Relaxed structures from a DFT study of gaseous NiCl2(SMe2); name: dichloro(dimethyl sulfide)nickel

They can include metastable forms and fragments. An ion may have rearranged or come apart. Learned potentials proposed many of the starting structures.

The neutral form of NiCl2(SMe2) (2 C, 2 Cl, 6 H, 1 Ni and 1 S atoms, triplet), relaxed in ωB97X-D3(BJ):
12
pbc="F F F"
Ni -1.832 1.026 -0.509
Cl -3.108 -0.633 -0.931
Cl -1.071 3.004 -0.764
C 1.316 0.844 0.35
S -0.22 0.056 0.843
C -0.002 -1.589 0.155
H 1.251 1.887 0.653
H 1.44 0.797 -0.732
H 2.147 0.353 0.857
H -0.928 -2.132 0.331
H 0.18 -1.533 -0.917
H 0.828 -2.08 0.664

The cation of NiCl2(SMe2) (2 C, 2 Cl, 6 H, 1 Ni and 1 S atoms, charge +1, doublet), relaxed in ωB97X-D3(BJ):
12
pbc="F F F"
Ni -2.051 0.292 -0.604
Cl -2.949 -1.29 0.343
Cl -1.409 1.809 -1.809
C 0.997 1.256 0.125
S -0.308 0.177 0.705
C 0.383 -1.431 0.321
H 0.649 2.283 0.207
H 1.287 1.019 -0.896
H 1.823 1.082 0.82
H -0.295 -2.187 0.707
H 0.527 -1.538 -0.754
H 1.346 -1.472 0.835

The anion of NiCl2(SMe2) (2 C, 2 Cl, 6 H, 1 Ni and 1 S atoms, charge -1, doublet), relaxed in ωB97X-D3(BJ):
12
pbc="F F F"
Ni -1.792 1.006 -0.474
Cl -3.195 -0.685 -0.944
Cl -1.083 3.125 -0.714
C 1.325 0.828 0.349
S -0.218 0.054 0.846
C 0.013 -1.59 0.16
H 1.218 1.889 0.569
H 1.46 0.722 -0.728
H 2.172 0.4 0.89
H -0.947 -2.097 0.254
H 0.25 -1.517 -0.902
H 0.796 -2.135 0.694

The neutral form of NiCl(SMe2) (2 C, 1 Cl, 6 H, 1 Ni and 1 S atoms, doublet), relaxed in ωB97X-D3(BJ):
11
pbc="F F F"
Ni -1.55 -0.547 -1.448
Cl -2.897 0.22 -2.876
C 1.45 -0.111 -0.508
S -0.042 -0.926 0.086
C -0.479 0.161 1.455
H 1.793 -0.663 -1.382
H 1.238 0.919 -0.791
H 2.215 -0.146 0.269
H 0.306 0.123 2.212
H -1.411 -0.211 1.879
H -0.623 1.181 1.103

The cation of NiCl(SMe2) (2 C, 1 Cl, 6 H, 1 Ni and 1 S atoms, charge +1, triplet), relaxed in ωB97X-D3(BJ):
11
pbc="F F F"
Ni -0.745 -2.012 0.67
Cl -0.922 -3.591 -0.627
C 1.499 0.218 0.305
S -0.18 0.138 0.963
C -1.141 0.996 -0.301
H 1.541 -0.201 -0.7
H 1.799 1.266 0.299
H 2.146 -0.338 0.983
H -2.19 0.943 -0.01
H -0.822 2.039 -0.303
H -0.987 0.543 -1.279

The anion of NiCl(SMe2) (2 C, 1 Cl, 6 H, 1 Ni and 1 S atoms, charge -1, singlet), relaxed in ωB97X-D3(BJ):
11
pbc="F F F"
Ni -1.577 -0.431 -1.473
Cl -3.074 -0.152 -2.993
C 1.441 -0.116 -0.461
S -0.204 -0.787 -0.061
C -0.426 0.219 1.439
H 1.782 -0.629 -1.36
H 1.379 0.954 -0.668
H 2.144 -0.3 0.359
H 0.372 0.018 2.162
H -1.389 -0.059 1.867
H -0.447 1.282 1.189
